Relaxed structures: Zr3SiP

In Zr3SiP, every Si atom was replaced by Al, Zn or Ge. Each began in the structure of Zr3SiP, and the atoms and the lattice relaxed within its symmetry.

Zr3SiP (Cmcm), relaxed in PBEsol (our DFT code):
{"group": "Cmcm", "cell": {"a": 3.698, "b": 11.186, "c": 9.278}, "sites": [["P", "4a", 0, 0, 0], ["Si", "4c", 0, 0.2527, 0.25], ["Zr", "4c", 0, 0.0714, 0.75], ["Zr", "8f", 0, 0.3552, 0.5638]]}

Zr3SiP (Cmcm), relaxed in SOGGA11 (VASP):
{"group": "Cmcm", "cell": {"a": 3.734, "b": 11.681, "c": 9.342}, "sites": [["P", "4a", 0, 0, 0], ["Si", "4c", 0, 0.2561, 0.25], ["Zr", "4c", 0, 0.0758, 0.75], ["Zr", "8f", 0, 0.3576, 0.5659]]}

Zr3SiP (Cmcm), relaxed in HSEsol (our DFT code):
{"group": "Cmcm", "cell": {"a": 3.677, "b": 11.324, "c": 9.224}, "sites": [["P", "4a", 0, 0, 0], ["Si", "4c", 0, 0.2528, 0.25], ["Zr", "4c", 0, 0.0731, 0.75], ["Zr", "8f", 0, 0.3569, 0.5644]]}

Zr3AlP (Cmcm), relaxed in SOGGA11 (VASP):
{"group": "Cmcm", "cell": {"a": 3.675, "b": 11.852, "c": 9.711}, "sites": [["Al", "4c", 0, 0.2544, 0.25], ["P", "4a", 0, 0, 0], ["Zr", "4c", 0, 0.0575, 0.75], ["Zr", "8f", 0, 0.3576, 0.5574]]}

Zr3AlP (Cmcm), relaxed in r2SCAN (our DFT code):
{"group": "Cmcm", "cell": {"a": 3.659, "b": 11.7, "c": 9.64}, "sites": [["Al", "4c", 0, 0.252, 0.25], ["P", "4a", 0, 0, 0], ["Zr", "4c", 0, 0.0577, 0.75], ["Zr", "8f", 0, 0.3569, 0.5562]]}

Zr3AlP (Cmcm), relaxed in HSEsol (our DFT code):
{"group": "Cmcm", "cell": {"a": 3.62, "b": 11.555, "c": 9.576}, "sites": [["Al", "4c", 0, 0.2514, 0.25], ["P", "4a", 0, 0, 0], ["Zr", "4c", 0, 0.0563, 0.75], ["Zr", "8f", 0, 0.3575, 0.5567]]}

Zr3ZnP (Cmcm), relaxed in r2SCAN (our DFT code) (doubtful: it relaxed to a cell whose proportions differ from the given one's by over 8%):
{"group": "Cmcm", "cell": {"a": 3.691, "b": 11.3, "c": 9.67}, "sites": [["P", "4a", 0, 0, 0], ["Zn", "4c", 0, 0.2464, 0.25], ["Zr", "4c", 0, 0.0634, 0.75], ["Zr", "8f", 0, 0.3567, 0.5633]]}

Zr3ZnP (Cmcm), relaxed in HSEsol (our DFT code) (doubtful: it relaxed to a cell whose proportions differ from the given one's by over 8%):
{"group": "Cmcm", "cell": {"a": 3.652, "b": 11.173, "c": 9.621}, "sites": [["P", "4a", 0, 0, 0], ["Zn", "4c", 0, 0.2444, 0.25], ["Zr", "4c", 0, 0.0614, 0.75], ["Zr", "8f", 0, 0.3575, 0.562]]}

Zr3GeP (Cmcm), relaxed in PBEsol (our DFT code):
{"group": "Cmcm", "cell": {"a": 3.743, "b": 11.052, "c": 9.384}, "sites": [["Ge", "4c", 0, 0.2523, 0.25], ["P", "4a", 0, 0, 0], ["Zr", "4c", 0, 0.0666, 0.75], ["Zr", "8f", 0, 0.3561, 0.5641]]}

Zr3GeP (Cmcm), relaxed in SOGGA11 (VASP):
{"group": "Cmcm", "cell": {"a": 3.773, "b": 11.598, "c": 9.423}, "sites": [["Ge", "4c", 0, 0.2552, 0.25], ["P", "4a", 0, 0, 0], ["Zr", "4c", 0, 0.0712, 0.75], ["Zr", "8f", 0, 0.3589, 0.5652]]}

Zr3GeP (Cmcm), relaxed in HSE06 (our DFT code):
{"group": "Cmcm", "cell": {"a": 3.739, "b": 11.346, "c": 9.359}, "sites": [["Ge", "4c", 0, 0.253, 0.25], ["P", "4a", 0, 0, 0], ["Zr", "4c", 0, 0.0693, 0.75], ["Zr", "8f", 0, 0.3585, 0.5643]]}

Zr3GeP (Cmcm), relaxed in HSEsol (our DFT code):
{"group": "Cmcm", "cell": {"a": 3.721, "b": 11.199, "c": 9.319}, "sites": [["Ge", "4c", 0, 0.2526, 0.25], ["P", "4a", 0, 0, 0], ["Zr", "4c", 0, 0.0687, 0.75], ["Zr", "8f", 0, 0.3579, 0.5642]]}

Zr3ZnP (Cmcm), held on the lattice of Zr3SiP, relaxed in PBEsol (our DFT code):
{"group": "Cmcm", "cell": {"a": 3.698, "b": 11.186, "c": 9.278}, "sites": [["P", "4a", 0, 0, 0], ["Zn", "4c", 0, 0.2443, 0.25], ["Zr", "4c", 0, 0.0706, 0.75], ["Zr", "8f", 0, 0.356, 0.5612]]}

Zr3ZnP (Cmcm), held on the lattice of Zr3SiP, relaxed in SOGGA11 (VASP):
{"group": "Cmcm", "cell": {"a": 3.734, "b": 11.683, "c": 9.341}, "sites": [["P", "4a", 0, 0, 0], ["Zn", "4c", 0, 0.2495, 0.25], ["Zr", "4c", 0, 0.0693, 0.75], ["Zr", "8f", 0, 0.359, 0.5605]]}

Zr3ZnP (Cmcm), held on the lattice of Zr3SiP, relaxed in r2SCAN (our DFT code):
{"group": "Cmcm", "cell": {"a": 3.704, "b": 11.586, "c": 9.251}, "sites": [["P", "4a", 0, 0, 0], ["Zn", "4c", 0, 0.2474, 0.25], ["Zr", "4c", 0, 0.0734, 0.75], ["Zr", "8f", 0, 0.3576, 0.5613]]}

Zr3ZnP (Cmcm), held on the lattice of Zr3SiP, relaxed in HSEsol (our DFT code):
{"group": "Cmcm", "cell": {"a": 3.677, "b": 11.32, "c": 9.226}, "sites": [["P", "4a", 0, 0, 0], ["Zn", "4c", 0, 0.2444, 0.25], ["Zr", "4c", 0, 0.0693, 0.75], ["Zr", "8f", 0, 0.3584, 0.5601]]}
